Relaxed structures: amorphous Ta50Zr34Hf16 oxide

A learned potential made each cell by melting and quenching, and DFT then relaxed it at 0 K.

A cell of the glass, with its volume free (Hf5O72Ta16Zr11), relaxed in r2SCAN+rVV10:
104
Lattice="11.1385 0 0 0 11.1385 0 0 0 11.1385" pbc="T T T"
Zr 10.834 6.848 0.051
O 3.063 4.75 0.154
O 0.513 0.352 0.37
Zr 6.422 9.651 0.539
O 8.971 5.82 0.586
O 3.812 7.019 0.655
O 10.707 8.923 0.76
O 5.814 5.498 0.87
O 10.205 2.825 1.06
O 7.497 3.339 1.104
O 4.932 2.746 1.184
Ta 1.013 9.945 1.425
O 2.699 8.865 1.511
O 1.997 2.756 1.582
Zr 7.407 6.534 1.687
Hf 3.495 3.873 1.945
O 5.843 8.033 1.93
Zr 0.365 1.77 1.987
O 0.147 6.686 1.956
O 7.422 10.206 2.182
Ta 4.008 7.717 2.487
O 10.337 10.993 2.464
O 8.702 7.75 2.6
O 1.852 0.055 2.761
O 8.249 1.515 2.851
O 4.035 5.817 3.046
O 7.493 5.103 3.128
Ta 7.42 3.221 3.231
O 0.805 9.005 3.186
Ta 10.411 7.737 3.31
Ta 8.713 10.89 3.357
O 4.334 9.463 3.452
O 0.014 2.377 3.907
O 3.115 3.683 3.901
O 2.787 7.666 4.042
O 5.886 2.71 4.119
Ta 2.462 9.891 4.116
O 9.577 9.323 4.501
O 10.408 6.476 4.568
O 3.554 0.363 4.709
O 8.465 3.033 4.896
Ta 3.207 5.665 4.949
O 6.81 0.038 4.981
O 1.469 5.321 5.134
O 9.235 0.531 5.172
Hf 3.789 2.305 5.204
Zr 5.31 9.916 5.35
Ta 10.291 2.294 5.539
O 1.076 9.816 5.492
O 5.71 7.989 5.586
O 3.316 9.38 5.935
O 4.187 4.391 6.028
Zr 7.174 1.734 6.159
Zr 10.313 10.22 6.215
O 0.213 0.914 6.412
Hf 11.012 5.717 6.373
O 10.861 3.717 6.522
O 8.969 5.746 6.525
O 3.218 6.883 6.543
O 5.184 1.955 6.645
O 2.504 2.351 6.67
O 0.328 7.703 6.767
Ta 1.888 8.691 7.03
O 9.005 1.875 7.239
O 6.995 3.648 7.244
Zr 4.953 7.63 7.42
O 5.289 9.81 7.407
O 5.741 5.748 7.601
Hf 5.008 3.73 7.847
Ta 7.722 5.386 7.784
O 9.07 9.975 7.849
O 6.978 0.691 8.032
Zr 1.562 1.313 8.046
O 0.791 10.007 8.011
O 0.98 5.454 8.087
O 7.492 7.39 8.198
O 3.055 8.522 8.542
O 3.148 0.293 8.607
Ta 8.694 0.924 8.887
O 3.585 4.812 8.918
Zr 5.083 0.003 8.996
O 10.663 0.91 9.033
O 8.773 4.878 9.188
O 5.089 2.11 9.326
O 1.531 2.904 9.311
Ta 8.21 8.719 9.288
O 6.613 9.707 9.547
Ta 1.661 4.727 9.615
O 4.792 7.25 9.626
O 10.065 8.153 9.622
O 5.987 4.274 9.815
Zr 10.921 10.171 9.89
O 8.123 2.348 10.016
O 8.897 10.597 10.255
O 1.634 6.897 10.371
Ta 4.681 5.575 10.52
Ta 3.117 8.344 10.517
O 11.125 4.836 10.637
O 1.652 9.589 10.592
O 4.448 9.744 10.77
Ta 6.189 2.471 10.95
Hf 9.179 3.956 11.011
O 6.219 0.591 11.069
O 7.676 8.114 11.107

A cell of the glass, with its volume free (Hf5O70Ta16Zr10), relaxed in r2SCAN+rVV10:
101
Lattice="10.8687 0 0 0 10.8687 0 0 0 10.8687" pbc="T T T"
Ta 4.893 3.635 0.035
O 4.912 10.242 0.091
O 5.292 6.841 0.366
Ta 10.502 10.379 0.468
O 1.559 10.455 0.556
O 6.536 2.92 0.74
O 0.835 2.316 0.924
Ta 3.268 9.688 0.919
O 9.504 1.131 0.981
O 2.025 5.883 1.008
O 7.259 8.406 0.974
O 9.171 3.598 1.12
Ta 1.658 4.039 1.207
O 9.6 6.642 1.394
O 7.059 0.282 1.479
O 4.787 4.572 1.696
O 2.153 8.255 1.685
Zr 7.832 2.062 1.953
Ta 6.007 7.325 2.025
O 2.997 2.979 2.148
O 3.486 0.198 2.275
Ta 9.241 5.084 2.331
O 7.174 5.774 2.328
O 4.457 8.562 2.258
O 10.196 9.639 2.26
O 0.273 4.556 2.597
Ta 2.558 1.493 3.214
O 0.87 0.706 3.304
O 8.024 3.778 3.424
Zr 5.868 4.417 3.377
Ta 2.982 7.682 3.44
O 6.061 2.36 3.465
O 7.116 8.314 3.463
O 4.942 6.476 3.616
O 2.302 5.988 3.786
O 8.808 0.495 4.01
Ta 10.864 9.924 4.003
O 1.45 8.819 4.062
O 9.564 5.656 4.215
O 6.048 10.635 4.248
O 1.812 3.185 4.379
Zr 0.711 5.156 4.744
Ta 7.563 9.586 4.7
O 3.625 1.362 4.783
O 3.82 8.337 4.971
O 9.481 9.065 5.055
Zr 5.767 1.434 5.246
O 10.19 3.269 5.228
O 4.653 3.529 5.409
O 6.528 5.277 5.355
Ta 9.548 1.528 5.462
Zr 8.404 4.476 5.496
O 0.18 0.334 5.659
O 7.759 2.427 5.742
O 0.689 6.828 5.776
Hf 5.168 7.12 5.784
Ta 2.831 3.053 5.937
O 6.817 8.431 6.08
O 7.306 0.075 6.454
O 1.561 4.386 6.613
O 4.128 5.742 6.709
O 2.282 1.507 6.895
O 9.352 5.752 6.866
Hf 5.421 4.36 7.302
Hf 10.704 7.558 7.347
O 4.648 0.059 7.366
O 9.569 1.311 7.368
O 5.714 2.276 7.385
O 4.662 8.229 7.535
O 7.581 4.083 7.603
O 0.462 9.394 7.737
Zr 6.141 9.619 7.697
O 6.329 6.359 7.805
Hf 0.698 0.483 7.892
O 3.512 3.4 7.913
Zr 7.673 1.841 8.026
Ta 8.061 5.886 8.332
Ta 3.793 1.374 8.409
O 8.91 7.652 8.495
O 0.64 2.709 8.753
Hf 1.712 4.497 8.768
O 0.633 6.397 8.754
O 6.913 0.275 9.147
O 2.422 0.361 9.07
O 2.988 6.073 9.32
Zr 4.734 7.068 9.267
O 5.385 4.697 9.432
O 6.413 8.593 9.437
O 8.633 2.613 9.568
O 10.665 0.642 9.729
O 4.657 1.913 10.001
O 8.197 5.785 10.151
O 3.267 8.449 10.188
Ta 10.35 2.57 10.411
O 2.909 3.781 10.501
O 0.378 4.409 10.48
Zr 1.679 7.243 10.533
O 8.783 9.781 10.523
O 10.826 8.447 10.642
Zr 8.896 7.698 10.692
Ta 6.795 10.126 10.824

A cell of the glass, with its volume free (Hf5O72Ta16Zr11), relaxed in r2SCAN+rVV10:
104
Lattice="11.17 0 0 0 11.17 0 0 0 11.17" pbc="T T T"
O 1.243 6.401 0.1
Ta 10.555 6.902 0.227
Hf 0.697 10.209 0.278
O 6.584 3.329 0.438
O 0.734 1.033 0.616
O 7.162 0.557 0.715
O 3.229 5.004 0.738
O 10.908 8.545 0.84
O 8.641 6.678 0.931
O 9.553 1.826 1.065
Hf 6.954 7.694 1.195
Ta 1.502 4.807 1.3
O 4.721 10.124 1.426
Ta 8.641 10.701 1.426
O 2.162 9.825 1.498
O 10.744 5.514 1.648
Zr 3.624 8.293 1.587
Zr 7.652 2.435 1.904
O 10.452 10.686 2.101
O 8.495 4.135 2.229
O 5.277 7.109 2.198
O 7.859 9.157 2.291
O 0.932 3.094 2.394
Ta 11.126 1.332 2.475
O 4.154 1.755 2.568
Hf 3.244 11.142 2.701
O 2.203 7.441 2.75
Ta 9.281 5.697 2.919
O 8.314 0.655 3.037
O 1.403 0.492 3.313
O 1.552 5.178 3.35
O 9.835 7.505 3.346
O 7.491 6.447 3.476
O 6.634 2.723 3.632
O 3.887 9.412 3.679
O 10.471 2.208 4.013
O 4.542 4.297 4.146
Ta 4.923 2.327 4.192
Zr 5.519 6.25 4.171
O 10.255 4.969 4.306
Hf 8.356 8.328 4.298
Ta 0.605 3.691 4.356
O 6.045 0.385 4.482
Ta 1.854 6.851 4.471
O 6.135 8.35 4.591
O 9.391 10.025 4.703
O 3.662 0.427 4.829
O 2.243 2.788 4.832
O 3.659 6.716 5.034
Hf 8.038 0.383 5.149
Ta 5.093 9.953 5.059
O 0.807 8.2 5.225
O 1.615 5.218 5.79
O 8.367 2.099 5.99
O 6.013 5.538 6.016
O 8.846 7.605 6.023
O 4.516 2.546 6.09
Zr 3.572 4.376 6.126
O 11.061 3.373 6.168
Zr 11.058 9.889 6.153
O 0.384 0.804 6.317
Zr 2.411 1.243 6.302
O 6.854 10.127 6.302
O 4.471 9.535 6.795
O 1.894 10.095 6.791
O 9.289 11.096 6.923
Zr 9.953 1.948 7.143
O 10.753 6.04 7.253
O 2.267 3.166 7.368
Ta 0.684 4.53 7.649
O 4.121 5.299 7.805
Ta 9.393 7.224 7.787
Ta 6.128 5.652 7.925
O 10.479 9.041 7.868
O 3.376 0.64 8.032
Ta 6.204 9.371 8.019
O 8.003 5.992 8.145
O 5.766 7.533 8.092
Ta 2.865 9.488 8.336
O 6.558 3.76 8.428
O 8.01 8.672 8.378
O 2.829 7.692 8.452
O 10.588 3.496 8.638
Zr 9.015 10.435 8.882
O 1.663 5.288 8.981
O 9.544 1.264 9.095
O 7.012 10.818 9.07
O 4.659 9.802 9.252
O 1.239 1.598 9.387
Ta 3.099 1.682 9.595
O 10.034 7.071 9.656
O 1.6 9.894 9.696
O 5.314 1.588 9.803
O 3.67 3.51 9.886
O 5.435 5.495 9.937
Zr 3.329 6.012 9.868
Ta 5.637 3.468 10.029
Zr 10.815 2.252 10.439
O 9.6 10.421 10.871
Zr 5.493 10.886 10.861
O 3.421 0.576 11.041
O 3.746 7.651 10.961
O 6.674 9.033 11.047
O 0.69 3.776 11.122

A cell of the glass, with its volume free (Hf5O72Ta16Zr11), relaxed in r2SCAN+rVV10:
104
Lattice="10.7716 0 0 0 10.7716 0 0 0 10.7716" pbc="T T T"
Zr 7.264 8.864 0.023
O 10.241 0.627 0.107
O 5.226 1.257 0.071
O 3.921 3.808 0.31
O 2.309 0.329 0.479
O 6.608 4.775 0.618
O 3.319 8.64 0.564
O 7.723 2.416 0.656
Zr 1.93 4.547 0.666
Zr 9.064 4.106 0.824
O 1.657 6.505 0.849
O 7.714 10.743 0.88
O 0.766 8.863 0.992
Hf 4.152 10.532 1.137
Hf 5.644 2.926 1.178
O 0.228 3.748 1.229
O 9.809 6.179 1.154
O 7.451 7.111 1.245
Ta 0.675 10.743 1.316
Ta 5.701 6.184 1.682
O 5.77 9.078 1.872
Hf 2.279 8.047 2.236
Ta 8.123 1.116 2.338
O 3.949 6.668 2.315
O 4.465 1.403 2.47
O 9.475 2.428 2.517
O 5.153 4.534 2.563
O 1.281 1.188 2.705
O 2.195 4.037 2.734
O 8.32 4.772 2.67
Ta 8.77 6.586 2.713
O 9.6 10.639 2.801
O 3.303 9.795 2.862
O 6.708 2.383 2.972
O 8.292 8.512 3.312
O 1.006 9.44 3.32
Zr 0.527 2.92 3.481
O 6.474 6.817 3.476
O 10.406 7.331 3.551
Ta 6.436 9.012 3.588
O 6.91 0.068 3.685
Zr 3.52 5.084 3.795
O 2.124 6.828 3.933
Ta 9.954 9.278 4.244
Hf 2.134 0.12 4.335
Ta 5.262 1.808 4.297
O 10.669 4.807 4.256
O 4.246 3.27 4.57
O 8.538 6.162 4.817
O 5.067 8.715 4.815
O 4.106 0.413 5.15
O 1.532 1.996 5.085
O 9.744 2.55 5.152
Ta 0.741 6.385 5.191
O 0.17 10.751 5.196
O 7.113 4.259 5.337
O 4.691 6.026 5.335
Ta 9.074 4.309 5.473
Ta 6.64 6.225 5.516
O 2.252 5.067 5.606
O 8.705 9.707 5.602
O 0.123 8.186 5.716
O 6.226 1.907 5.925
O 2.425 9.45 5.911
O 7.105 7.848 6.199
Ta 4.33 9.571 6.415
Ta 0.063 1.373 6.635
O 10.284 5.405 6.648
Ta 3.457 6 6.943
O 1.766 7.02 6.878
O 6.051 10.194 7.073
O 4.13 4.173 7.189
Zr 6.424 3.354 7.28
O 8.558 3.807 7.32
O 4.312 7.749 7.271
O 6.498 5.582 7.368
Ta 1.018 8.949 7.429
O 0.465 3.027 7.483
Zr 8.018 9.216 7.455
O 1.1 0.093 7.631
O 9.355 0.916 7.706
O 10.023 8.734 8.036
O 3.76 9.952 8.252
O 4.131 1.926 8.463
Ta 10.201 4.336 8.461
O 6.957 1.921 8.639
Zr 5.471 0.436 8.901
O 3.493 5.968 8.893
O 7.227 7.789 8.925
Ta 3.75 3.643 9.056
O 1.715 8.318 9.112
O 5.696 4.048 9.193
O 7.564 10.295 9.178
O 0.319 5.743 9.301
Zr 6.764 5.84 9.439
Hf 3.816 8.127 9.507
O 1.924 3.714 9.554
Zr 8.621 1.22 9.71
O 9.733 2.989 9.744
O 8.619 5.162 9.674
O 5.268 9.575 10.167
Zr 0.038 7.451 10.434
O 5.308 6.915 10.628
O 9.204 8.527 10.658
